Relaxed surfaces of Si13Hf12 (Pmmn)

Miller indices refer to the conventional cell with roughly a = 3.7 Å, b = 3.7 Å, c = 61.2 Å. A slab's termination, or an adsorbate's site, needn't be the most stable one. Unless it was free, the lattice is the bulk crystal's, which may come from another functional.

A (113) slab (96 Hf and 104 Si atoms), relaxed in r2SCAN with the first 75 atoms held:
200
Lattice="5.2376 0 0 2.5891 61.7057 0 0 0 25.3437" pbc="T T F"
Si 5.272 11.397 10.726
Si 6.567 42.61 10.772
Si 3.958 22.823 10.872
Hf 3.948 43.267 10.856
Si 1.349 3.039 10.973
Hf 1.339 23.479 10.956
Hf 3.968 3.679 11.055
Hf 6.567 45.287 11.115
Hf 3.958 25.498 11.216
Si 3.948 45.942 11.2
Hf 1.349 5.717 11.317
Si 1.339 26.155 11.3
Si 2.634 57.358 11.345
Si 3.968 6.366 11.4
Si 5.262 37.58 11.446
Hf 5.252 58.125 11.443
Si 2.654 17.793 11.547
Hf 2.644 38.237 11.531
Hf 5.272 18.449 11.631
Hf 5.262 40.256 11.79
Hf 2.654 20.468 11.89
Si 2.644 40.912 11.874
Hf 0.045 0.579 11.977
Si 5.272 21.124 11.974
Si 6.567 52.339 12.021
Si 2.663 1.347 12.076
Si 3.958 32.55 12.121
Hf 3.948 52.988 12.104
Si 1.349 12.763 12.221
Hf 6.577 33.206 12.205
Hf 3.968 13.418 12.305
Hf 6.567 55.026 12.366
Si 3.948 55.666 12.448
Hf 3.958 35.226 12.464
Si 6.577 35.882 12.549
Hf 1.349 15.438 12.564
Si 3.968 16.094 12.649
Si 5.262 47.308 12.695
Si 2.654 27.519 12.795
Hf 2.644 47.962 12.779
Si 5.282 7.735 12.896
Hf 5.272 28.176 12.879
Hf 2.663 8.385 12.979
Hf 5.262 49.987 13.039
Si 3.948 60.046 13.01
Si 6.567 60.031 13.008
Hf 2.654 30.195 13.139
Si 2.644 50.636 13.122
Hf 5.282 10.409 13.239
Si 5.272 30.852 13.223
Si 2.663 11.064 13.323
Si 3.958 42.277 13.369
Si 1.349 22.489 13.47
Hf 6.577 42.933 13.454
Si 3.978 2.705 13.57
Hf 3.968 23.146 13.554
Hf 1.359 3.345 13.652
Hf 3.958 44.953 13.713
Hf 1.349 25.165 13.813
Si 6.577 45.609 13.797
Hf 3.978 5.384 13.914
Si 3.968 25.821 13.897
Si 5.262 57.024 13.942
Si 1.359 6.032 13.997
Si 2.654 37.247 14.044
Hf 2.644 57.792 14.041
Si 5.282 17.459 14.144
Hf 5.272 37.904 14.128
Hf 2.663 18.116 14.228
Hf 2.654 39.922 14.387
Hf 5.282 20.135 14.487
Si 5.272 40.579 14.472
Hf 2.673 0.246 14.575
Si 2.663 20.791 14.572
Si 3.958 52.006 14.618
Si 5.192 48.023 7.369
Si 2.575 28.235 7.47
Si 5.225 8.423 7.563
Hf 2.631 48.664 7.727
Hf 5.251 28.876 7.827
Si 2.591 51.33 7.799
Hf 2.664 9.067 7.916
Si 5.204 31.542 7.9
Si 2.615 11.739 7.992
Si 3.912 43.01 8.041
Hf 5.266 50.621 7.975
Si 1.302 23.221 8.142
Hf 2.641 30.832 8.076
Si 4.061 60.614 8.091
Si 6.73 60.824 8.14
Hf 5.289 11.027 8.157
Si 3.957 3.395 8.251
Si 6.574 46.281 8.344
Si 3.961 26.494 8.444
Hf 6.584 43.616 8.378
Si 1.371 6.679 8.534
Hf 3.974 23.828 8.479
Hf 1.375 3.999 8.577
Hf 3.955 45.684 8.563
Si 5.267 57.705 8.609
Hf 1.343 25.896 8.664
Si 2.62 37.973 8.717
Hf 3.992 6.084 8.766
Si 5.251 18.181 8.819
Hf 2.648 58.488 8.947
Si 5.281 41.256 9.008
Si 2.673 21.466 9.109
Hf 5.293 38.584 9.055
Si 0.08 1.628 9.19
Hf 2.686 18.793 9.155
Hf 2.666 40.656 9.236
Si 3.972 52.783 9.174
Hf 5.295 20.866 9.337
Si 6.585 32.992 9.281
Hf 2.691 0.969 9.423
Si 3.994 13.186 9.38
Hf 6.594 53.265 9.537
Hf 3.969 33.478 9.636
Si 6.624 56.001 9.606
Hf 1.378 13.681 9.73
Si 3.984 36.208 9.68
Si 1.379 16.414 9.779
Hf 3.999 55.444 9.811
Hf 6.607 35.644 9.904
Hf 4.002 15.848 10.004
Si 2.591 47.614 10.121
Si 5.217 27.825 10.222
Hf 5.231 48.309 10.182
Si 2.621 8.026 10.313
Hf 2.617 28.52 10.282
Hf 5.261 8.709 10.374
Hf 2.619 50.327 10.446
Hf 5.241 30.537 10.545
Si 3.947 60.383 10.499
Si 6.557 60.376 10.517
Hf 2.663 10.74 10.642
Si 5.218 51.01 10.554
Si 2.6 31.225 10.657
Si 0.077 1.058 14.635
Si 1.393 32.178 14.686
Hf 6.566 52.649 14.702
Si 4.022 12.393 14.786
Hf 3.99 32.865 14.799
Hf 1.382 13.079 14.898
Hf 3.957 54.693 14.959
Si 6.599 55.364 14.995
Hf 6.613 34.882 15.062
Si 4.014 35.577 15.121
Hf 4.005 15.095 15.161
Si 1.405 15.79 15.221
Hf 5.228 47.554 15.34
Hf 2.624 27.758 15.439
Hf 5.258 7.975 15.539
Si 2.614 46.991 15.562
Hf 2.61 49.727 15.617
Si 3.944 59.69 15.617
Si 5.247 27.195 15.663
Hf 5.261 29.924 15.707
Si 6.538 59.679 15.668
Si 2.644 7.421 15.76
Hf 2.652 10.144 15.808
Hf 3.935 42.536 16.007
Si 5.234 50.215 15.975
Hf 1.327 22.746 16.107
Si 2.646 30.41 16.063
Hf 3.949 2.979 16.189
Si 5.275 10.627 16.163
Si 6.558 41.936 16.235
Hf 6.543 44.61 16.189
Si 3.949 22.147 16.335
Hf 3.937 24.819 16.289
Si 1.323 2.397 16.42
Hf 1.334 5.065 16.399
Si 3.978 45.221 16.525
Hf 5.22 57.352 16.502
Si 1.373 25.429 16.626
Si 4.003 5.656 16.729
Hf 2.65 37.506 16.679
Si 2.6 56.696 16.736
Hf 5.279 17.719 16.78
Si 5.269 36.909 16.9
Hf 5.256 39.574 16.865
Si 2.66 17.122 16.999
Hf 2.648 19.787 16.966
Hf 2.645 61.69 16.969
Si 2.69 40.181 17.202
Hf 3.94 52.386 17.185
Si 5.319 20.393 17.303
Hf 6.589 32.57 17.267
Si 2.681 0.698 17.37
Hf 3.98 12.785 17.367
Si 4.026 31.861 17.443
Si 6.615 51.675 17.351
Hf 6.541 54.35 17.402
Si 1.417 12.077 17.545
Hf 3.979 34.526 17.516
Hf 1.37 14.742 17.617
Si 3.978 55.012 17.76
Si 6.655 35.167 17.873
Si 4.046 15.381 17.974

A (001) slab (24 Hf and 26 Si atoms), relaxed in r2SCAN with the first 42 atoms held:
50
Lattice="3.6965 0 0 0 3.7106 0 0 0 74.666" pbc="T T F"
Si 2.772 2.783 12.403
Hf 0.924 0.928 13.058
Hf 2.772 2.783 15.099
Si 0.924 0.928 15.759
Si 0.924 2.783 17.304
Hf 2.772 0.928 17.965
Hf 0.924 2.783 20.001
Si 2.772 0.928 20.663
Si 2.772 2.783 22.207
Hf 0.924 0.928 22.869
Hf 2.772 2.783 24.904
Si 0.924 0.928 25.566
Si 0.924 2.783 27.11
Hf 2.772 0.928 27.772
Hf 0.924 2.783 29.808
Si 2.772 0.928 30.47
Si 2.772 2.783 32.014
Hf 0.924 0.928 32.676
Hf 2.772 2.783 34.711
Si 0.924 0.928 35.374
Si 0.924 2.783 36.917
Hf 2.772 0.928 37.579
Hf 0.924 2.783 39.615
Si 2.772 0.928 40.277
Si 2.772 2.783 41.821
Hf 0.924 0.928 42.483
Hf 2.772 2.783 44.518
Si 0.924 0.928 45.18
Si 0.924 2.783 46.724
Hf 2.772 0.928 47.386
Hf 0.924 2.783 49.422
Si 2.772 0.928 50.083
Si 2.772 2.783 51.628
Hf 0.924 0.928 52.288
Hf 2.772 2.783 54.329
Si 0.924 0.928 54.984
Si 0.924 2.783 56.533
Hf 2.772 0.928 57.186
Hf 0.924 2.783 59.242
Si 2.772 0.928 59.887
Si 2.772 2.783 61.425
Hf 0.924 0.928 62.198
Si 0.924 2.783 7.506
Hf 2.772 0.928 8.095
Hf 0.924 2.783 10.216
Si 2.772 0.928 10.817
Si 2.772 0.928 64.291
Si 0.924 2.783 64.289
Hf 2.772 2.783 66.379
Si 0.924 0.928 66.913

A (112) slab (96 Hf and 104 Si atoms), relaxed in r2SCAN:
200
Lattice="5.2376 0 0 -0.0198 61.4272 0 0 0 25.4358" pbc="T T F"
Si 2.577 48.468 7.591
Si 5.179 18.96 7.723
Si 1.255 33.719 7.662
Si 3.906 4.161 7.833
Si 5.214 51.778 7.849
Si 3.884 37.032 7.933
Hf 0.017 49.116 7.924
Si 2.569 22.274 7.994
Hf 3.932 34.371 7.995
Si 1.265 7.502 8.068
Hf 2.618 19.612 8.057
Hf 1.322 36.335 8.146
Hf 2.651 51.086 8.068
Hf 1.35 4.834 8.164
Hf 0.007 21.577 8.207
Si 2.607 58.03 8.228
Hf 3.943 6.8 8.287
Si 2.547 60.382 8.343
Si 1.291 43.502 8.444
Si 5.213 28.749 8.507
Si 3.903 13.989 8.572
Si 3.955 46.779 8.639
Si 2.637 32.028 8.706
Si 1.323 17.269 8.767
Hf 2.65 29.366 8.843
Hf 3.966 44.118 8.779
Hf 0.01 59.019 8.794
Si 0.06 2.557 8.945
Hf 1.339 14.606 8.906
Hf 1.335 46.195 8.888
Hf 3.94 16.685 9.017
Hf 0.016 31.443 8.954
Si 1.355 53.3 9.122
Hf 2.681 1.843 9.169
Si 0.026 38.549 9.223
Si 2.647 9.034 9.339
Si 3.949 23.792 9.283
Si 4.017 56.512 9.439
Si 1.34 27.018 9.521
Si 2.655 41.772 9.459
Hf 3.973 53.79 9.482
Si 0.029 12.257 9.588
Hf 1.33 24.289 9.624
Hf 2.645 39.045 9.563
Hf 0.028 9.524 9.693
Hf 0.039 41.229 9.734
Hf 1.368 55.981 9.652
Hf 3.961 26.473 9.795
Hf 2.651 11.715 9.862
Si 4.022 61.039 10.237
Si 1.218 61.034 10.256
Si 5.214 48.192 10.382
Hf 2.618 48.879 10.389
Si 2.581 18.68 10.512
Hf 5.221 19.372 10.519
Si 3.895 33.438 10.45
Hf 1.297 34.129 10.458
Si 1.299 3.95 10.62
Hf 3.938 4.619 10.625
Hf 3.924 36.16 10.625
Hf 0.013 50.915 10.552
Si 2.611 51.588 10.635
Hf 2.61 21.403 10.686
Si 1.284 36.842 10.715
Hf 1.307 6.661 10.763
Si 3.904 7.333 10.85
Si 5.207 22.085 10.775
Si 0.001 57.936 11.12
Hf 2.649 58.777 11.14
Si 3.919 43.204 11.222
Hf 1.324 43.883 11.229
Si 1.29 13.691 11.349
Si 2.604 28.448 11.285
Hf 0.008 29.128 11.292
Hf 3.932 14.369 11.357
Hf 3.945 45.911 11.421
Hf 1.315 16.397 11.549
Hf 2.629 31.154 11.486
Si 1.331 46.564 11.521
Si 3.939 17.052 11.649
Si 0.016 31.81 11.586
Hf 0.045 1.585 11.655
Si 2.653 2.336 11.752
Si 3.964 53.004 12.015
Hf 1.341 53.646 12.021
Si 2.646 38.251 12.096
Hf 0.022 38.911 12.101
Si 0.018 8.744 12.23
Hf 2.63 9.394 12.235
Si 1.331 23.494 12.157
Hf 3.945 24.154 12.162
Hf 2.646 40.935 12.248
Hf 3.949 55.704 12.169
Hf 1.331 26.178 12.309
Si 1.34 56.322 12.264
Hf 0.017 11.424 12.376
Si 3.953 26.831 12.432
Si 0.03 41.588 12.371
Si 2.638 12.074 12.499
Si 3.906 60.749 12.702
Si 1.352 60.765 12.734
Si 2.639 48.013 12.937
Si 1.324 33.256 13.004
Si 0.009 18.5 13.065
Hf 3.946 33.909 13.126
Hf 0.023 48.663 13.06
Si 3.937 3.766 13.172
Hf 2.631 19.152 13.188
Hf 2.647 50.693 13.201
Si 0.021 51.343 13.205
Hf 1.328 4.384 13.266
Hf 0.018 21.176 13.334
Si 2.631 21.837 13.339
Hf 1.332 35.933 13.274
Si 3.946 36.594 13.279
Hf 3.937 6.441 13.414
Si 1.313 7.084 13.42
Si 2.624 57.752 13.684
Si 0.024 28.278 13.85
Si 1.338 43.036 13.787
Hf -0.006 58.503 13.781
Si 3.946 13.523 13.915
Hf 2.648 28.933 13.95
Hf 3.962 43.69 13.887
Hf 1.332 14.176 14.014
Hf 0.032 30.96 14.143
Hf 1.345 45.718 14.079
Si 3.987 46.396 14.086
Hf 3.953 16.205 14.206
Si 1.358 16.883 14.213
Si 2.674 31.64 14.151
Hf 2.629 1.31 14.295
Si 0.039 2.151 14.316
Si 1.374 52.755 14.586
Si 3.993 23.246 14.721
Si 0.07 38.003 14.66
Hf 2.668 38.685 14.75
Hf 3.97 53.427 14.673
Si 2.666 8.5 14.8
Hf 1.354 23.928 14.811
Hf 1.34 55.469 14.81
Si 3.979 56.138 14.816
Hf 0.026 9.173 14.884
Hf 0.056 40.716 14.916
Si 2.696 41.407 14.924
Hf 2.66 11.208 15.047
Hf 3.98 25.958 14.978
Si 1.382 26.649 14.985
Si 0.063 11.895 15.054
Si 1.235 60.475 15.198
Si 4.039 60.481 15.18
Hf 1.316 33.614 15.64
Hf 2.627 48.372 15.574
Hf 0.001 18.859 15.701
Hf 0.012 50.564 15.743
Hf 3.909 4.106 15.784
Hf 3.947 35.798 15.812
Si 0.011 47.83 15.848
Hf 2.632 21.042 15.872
Si 3.938 33.07 15.915
Si 1.26 3.576 15.997
Hf 1.304 6.298 15.954
Si 2.622 18.315 15.977
Si 2.631 51.053 16.097
Si 0.013 21.538 16.213
Si 1.328 36.295 16.153
Si 3.922 6.787 16.314
Hf 2.596 58.244 16.267
Hf 1.337 43.403 16.419
Hf 3.942 13.892 16.548
Hf 0.023 28.645 16.482
Hf 3.938 45.481 16.529
Si 5.217 57.531 16.491
Hf 0.03 1.068 16.642
Hf 2.627 30.721 16.593
Hf 1.311 15.969 16.657
Si 2.64 28.06 16.73
Si 3.954 42.819 16.668
Si 1.322 13.309 16.797
Si 0.065 31.339 16.929
Si 1.375 46.099 16.864
Si 3.986 16.585 16.991
Hf 1.335 53.288 17.149
Si 2.71 61.132 17.093
Si 2.67 2.058 17.208
Hf 0.032 38.51 17.229
Hf 3.955 23.752 17.29
Hf 3.927 55.254 17.272
Hf 2.626 9.002 17.368
Hf 1.345 25.717 17.441
Si 2.708 37.814 17.442
Hf 2.659 40.475 17.379
Si 4.012 52.586 17.368
Hf 0.022 10.971 17.512
Si 1.393 23.056 17.503
Si 0.063 8.309 17.587
Si 1.371 55.927 17.602
Si 0.098 41.127 17.713
Si 2.701 11.62 17.844
Si 4.022 26.369 17.774

A (011) slab (72 Hf and 78 Si atoms), relaxed in r2SCAN:
150
Lattice="3.6965 0 0 0 61.3159 0 0 0 27.6157" pbc="T T F"
Si 2.772 58.211 7.622
Si 0.924 53.479 7.9
Hf 0.924 56.313 8.021
Si 2.772 48.642 8.18
Hf 2.772 51.459 8.272
Si 0.924 43.792 8.44
Hf 0.924 46.614 8.556
Si 2.772 38.932 8.679
Hf 2.772 41.76 8.807
Si 0.924 34.061 8.907
Hf 0.924 36.895 9.04
Si 2.772 29.183 9.13
Hf 2.772 32.021 9.265
Si 2.772 0.263 9.374
Si 0.924 24.296 9.357
Hf 0.924 59.354 9.427
Hf 0.924 27.14 9.488
Si 2.772 19.399 9.594
Hf 2.772 22.252 9.718
Si 2.772 57.102 9.687
Hf 2.772 54.371 9.78
Si 0.924 14.491 9.853
Hf 0.924 17.352 9.963
Si 0.924 52.223 9.956
Si 2.772 9.575 10.149
Hf 0.924 49.523 10.06
Hf 2.772 12.44 10.236
Si 2.772 47.371 10.242
Hf 2.772 44.666 10.326
Si 0.924 4.659 10.526
Si 0.924 42.51 10.496
Hf 0.924 7.518 10.551
Hf 0.924 39.802 10.566
Si 2.772 37.64 10.73
Hf 2.772 34.93 10.794
Hf 2.772 2.464 10.934
Si 0.924 0.339 11.001
Hf 0.924 30.054 11.015
Si 0.924 32.766 10.954
Hf 2.772 25.172 11.238
Si 2.772 27.887 11.176
Si 2.772 58.83 11.346
Si 0.924 23.002 11.404
Hf 0.924 20.284 11.471
Hf 0.924 56.582 11.516
Si 2.772 18.112 11.644
Hf 2.772 15.391 11.724
Si 0.924 53.877 11.702
Hf 2.772 51.701 11.843
Si 0.924 13.22 11.909
Hf 0.924 10.495 12.011
Si 2.772 49.008 11.996
Hf 0.924 46.827 12.125
Si 2.772 8.319 12.216
Si 0.924 44.136 12.26
Hf 2.772 5.599 12.396
Hf 2.772 41.954 12.377
Si 2.772 39.262 12.498
Si 0.924 3.472 12.58
Hf 0.924 37.079 12.608
Si 0.924 34.385 12.724
Hf 2.772 32.202 12.831
Si 2.772 0.498 12.924
Si 2.772 29.507 12.945
Hf 0.924 27.322 13.052
Hf 0.924 59.672 13.135
Si 0.924 24.628 13.169
Hf 2.772 22.441 13.28
Si 2.772 57.369 13.294
Si 2.772 19.746 13.402
Hf 0.924 17.558 13.521
Hf 2.772 54.653 13.52
Si 0.924 14.863 13.659
Si 0.924 52.459 13.665
Hf 2.772 12.675 13.789
Hf 0.924 49.764 13.827
Si 2.772 9.979 13.95
Si 2.772 47.575 13.956
Hf 0.924 7.786 14.096
Hf 2.772 44.881 14.094
Si 0.924 42.693 14.213
Si 0.924 5.07 14.322
Hf 0.924 39.997 14.336
Si 2.772 37.811 14.447
Hf 2.772 2.767 14.481
Hf 2.772 35.116 14.563
Si 0.924 0.625 14.692
Si 0.924 32.931 14.67
Hf 0.924 30.237 14.785
Si 2.772 28.053 14.892
Hf 2.772 25.359 15.007
Si 2.772 58.966 15.035
Si 0.924 23.177 15.118
Hf 0.924 20.484 15.239
Hf 0.924 56.84 15.22
Si 2.772 18.303 15.356
Si 0.924 54.119 15.4
Hf 2.772 15.612 15.491
Si 0.924 13.431 15.62
Hf 2.772 51.944 15.604
Si 2.772 49.219 15.706
Hf 0.924 10.738 15.773
Si 2.772 8.562 15.914
Hf 0.924 47.047 15.892
Si 0.924 44.326 15.972
Hf 2.772 5.856 16.099
Hf 2.772 42.154 16.145
Si 2.772 39.437 16.212
Si 0.924 3.609 16.27
Si 0.924 34.552 16.439
Hf 0.924 37.267 16.378
Si 2.772 0.784 16.615
Hf 2.772 32.385 16.6
Si 2.772 29.672 16.662
Hf 0.924 59.974 16.682
Hf 0.924 27.509 16.822
Si 0.924 24.798 16.886
Hf 2.772 22.637 17.049
Si 2.772 19.929 17.12
Hf 2.772 54.92 17.064
Si 2.772 57.78 17.089
Hf 0.924 17.772 17.29
Si 0.924 15.067 17.374
Hf 0.924 49.999 17.379
Si 0.924 52.864 17.466
Hf 2.772 12.915 17.555
Si 2.772 10.216 17.659
Hf 2.772 45.086 17.653
Hf 0.924 8.068 17.836
Si 2.772 47.948 17.763
Si 0.924 5.336 17.929
Hf 0.924 40.187 17.898
Si 0.924 43.04 18.022
Hf 2.772 35.298 18.128
Si 0.924 0.86 18.241
Hf 2.772 3.084 18.188
Si 2.772 38.143 18.259
Hf 0.924 30.417 18.351
Si 0.924 33.256 18.486
Hf 2.772 25.544 18.576
Si 2.772 28.377 18.709
Hf 0.924 20.679 18.809
Si 0.924 23.507 18.937
Hf 2.772 15.824 19.06
Si 2.772 18.646 19.176
Hf 0.924 10.98 19.344
Si 0.924 13.797 19.436
Hf 2.772 6.126 19.595
Si 2.772 8.96 19.716
Si 0.924 4.227 19.994

A (113) slab (96 Hf and 104 Si atoms), relaxed in r2SCAN with the first 77 atoms held:
200
Lattice="5.2376 0 0 2.5891 61.7057 0 0 0 25.445" pbc="T T F"
Si 5.262 47.308 10.772
Si 2.654 27.519 10.872
Hf 2.644 47.962 10.856
Si 5.282 7.735 10.973
Hf 5.272 28.176 10.956
Hf 2.663 8.385 11.056
Hf 5.262 49.987 11.116
Si 3.948 60.046 11.087
Si 6.567 60.031 11.085
Hf 2.654 30.195 11.215
Si 2.644 50.636 11.199
Hf 5.282 10.409 11.316
Si 5.272 30.852 11.3
Si 2.663 11.064 11.4
Si 3.958 42.277 11.446
Si 1.349 22.489 11.546
Hf 6.577 42.933 11.53
Si 3.978 2.705 11.647
Hf 3.968 23.146 11.631
Hf 1.359 3.345 11.729
Hf 3.958 44.953 11.79
Hf 1.349 25.165 11.89
Si 6.577 45.609 11.874
Hf 3.978 5.384 11.991
Si 3.968 25.821 11.974
Si 5.262 57.024 12.019
Si 1.359 6.032 12.074
Si 2.654 37.247 12.121
Hf 2.644 57.792 12.118
Si 5.282 17.459 12.221
Hf 5.272 37.904 12.205
Hf 2.663 18.116 12.305
Hf 2.654 39.922 12.464
Si 5.272 40.579 12.548
Hf 5.282 20.135 12.564
Si 2.663 20.791 12.649
Hf 2.673 0.246 12.652
Si 3.958 52.006 12.695
Si 0.055 1.014 12.75
Si 6.587 32.217 12.795
Hf 6.577 52.654 12.778
Si 3.978 12.429 12.895
Hf 3.968 32.873 12.879
Hf 1.359 13.085 12.979
Hf 3.958 54.693 13.04
Hf 6.587 34.892 13.138
Si 6.577 55.333 13.122
Hf 3.978 15.105 13.239
Si 3.968 35.549 13.223
Si 1.359 15.761 13.323
Si 2.654 46.974 13.369
Si 5.282 27.186 13.469
Hf 5.272 47.629 13.453
Si 2.673 7.402 13.57
Hf 2.663 27.843 13.554
Hf 5.292 8.051 13.653
Hf 2.654 49.653 13.713
Si 3.958 59.698 13.682
Si 6.577 59.712 13.684
Hf 5.282 29.862 13.813
Si 5.272 50.303 13.796
Hf 2.673 10.076 13.913
Si 2.663 30.519 13.897
Si 5.292 10.73 13.997
Si 6.587 41.944 14.044
Si 3.978 22.156 14.144
Hf 3.968 42.6 14.128
Si 1.369 2.372 14.245
Hf 1.359 22.812 14.228
Hf 3.988 3.012 14.327
Hf 6.587 44.62 14.387
Hf 3.978 24.832 14.487
Si 3.968 45.275 14.471
Hf 1.369 5.05 14.588
Si 1.359 25.488 14.572
Si 2.654 56.691 14.617
Si 3.988 5.699 14.672
Si 3.899 52.74 7.373
Si 6.508 32.933 7.469
Si 3.901 13.143 7.569
Hf 6.576 53.379 7.737
Hf 3.946 33.573 7.827
Si 6.562 56.054 7.812
Hf 1.339 13.783 7.927
Si 3.899 36.239 7.899
Si 1.291 16.45 7.999
Si 2.611 47.714 8.041
Hf 3.985 55.345 7.991
Si 5.235 27.919 8.141
Hf 6.574 35.53 8.076
Si 2.633 8.122 8.244
Hf 3.966 15.74 8.176
Si 5.28 50.989 8.338
Si 2.656 31.191 8.444
Hf 5.282 48.319 8.38
Si 5.287 11.4 8.542
Hf 2.669 28.526 8.478
Hf 5.308 8.733 8.574
Hf 2.661 50.392 8.561
Hf 5.276 30.594 8.663
Si 6.553 42.672 8.716
Si 6.7 60.268 8.686
Si 4.079 60.407 8.705
Hf 2.669 10.802 8.765
Si 3.944 22.882 8.817
Si 1.364 3.072 8.924
Si 3.979 45.955 9.004
Si 1.368 26.165 9.109
Hf 3.988 43.282 9.056
Si 4.012 6.369 9.209
Hf 1.38 23.492 9.155
Hf 6.6 45.356 9.235
Si 2.692 57.499 9.179
Hf 4.022 3.688 9.261
Hf 3.99 25.565 9.336
Si 5.28 37.689 9.28
Hf 1.398 5.769 9.441
Si 2.671 17.9 9.381
Hf 5.302 58.081 9.523
Hf 2.664 38.175 9.636
Hf 5.293 18.387 9.736
Si 2.678 40.906 9.68
Si 5.308 21.116 9.78
Si 2.731 1.337 9.894
Hf 5.302 40.341 9.904
Hf 2.693 20.553 10.004
Hf 0.107 0.618 10.058
Si 6.536 52.313 10.121
Si 3.912 32.523 10.222
Hf 3.937 52.991 10.184
Si 1.304 12.733 10.322
Hf 6.55 33.216 10.282
Hf 3.942 13.427 10.382
Hf 3.936 35.235 10.545
Hf 6.562 55.024 10.454
Hf 1.328 15.446 10.645
Si 3.914 55.709 10.565
Si 6.533 35.921 10.657
Si 3.925 16.132 10.757
Si 5.325 36.875 14.686
Hf 5.249 57.421 14.669
Si 2.717 17.088 14.786
Hf 2.685 37.561 14.798
Hf 5.314 17.774 14.899
Hf 5.309 39.579 15.062
Si 2.709 40.272 15.121
Hf 2.7 19.792 15.162
Si 5.338 20.485 15.221
Hf 2.642 61.666 15.206
Si 2.699 0.731 15.299
Hf 3.917 52.231 15.336
Hf 6.557 32.455 15.439
Hf 3.95 12.669 15.539
Si 6.538 51.68 15.573
Hf 6.538 54.416 15.598
Si 3.942 31.891 15.663
Hf 3.957 34.621 15.708
Si 1.336 12.106 15.761
Hf 1.35 14.834 15.808
Hf 2.631 47.228 16.007
Si 3.915 54.89 15.955
Hf 5.26 27.443 16.107
Si 6.579 35.107 16.063
Hf 2.652 7.659 16.21
Si 3.971 15.32 16.163
Si 5.253 46.63 16.233
Hf 5.237 49.301 16.19
Si 6.554 59.374 16.248
Si 2.645 26.843 16.334
Hf 2.633 29.515 16.288
Si 3.938 59.377 16.254
Si 5.273 7.066 16.434
Hf 5.263 9.734 16.388
Si 2.672 49.908 16.527
Si 5.306 30.125 16.627
Si 2.699 10.341 16.729
Hf 6.583 42.202 16.68
Hf 3.975 22.415 16.78
Hf 1.339 2.637 16.862
Si 3.964 41.605 16.899
Hf 3.951 44.27 16.865
Si 1.356 21.817 17
Hf 1.344 24.482 16.965
Si 3.95 2.058 17.093
Hf 3.966 4.722 17.075
Hf 2.654 57.123 17.114
Si 6.623 44.875 17.204
Si 4.015 25.089 17.303
Hf 5.284 37.266 17.267
Si 5.273 56.307 17.289
Si 1.397 5.311 17.408
Hf 2.676 17.479 17.368
Si 2.721 36.557 17.444
Si 5.351 16.77 17.545
Hf 2.674 39.223 17.517
Hf 5.304 19.435 17.617
Hf 5.272 61.347 17.62
Si 5.35 39.863 17.875
Si 0.066 0.337 18.019
Si 2.742 20.076 17.975
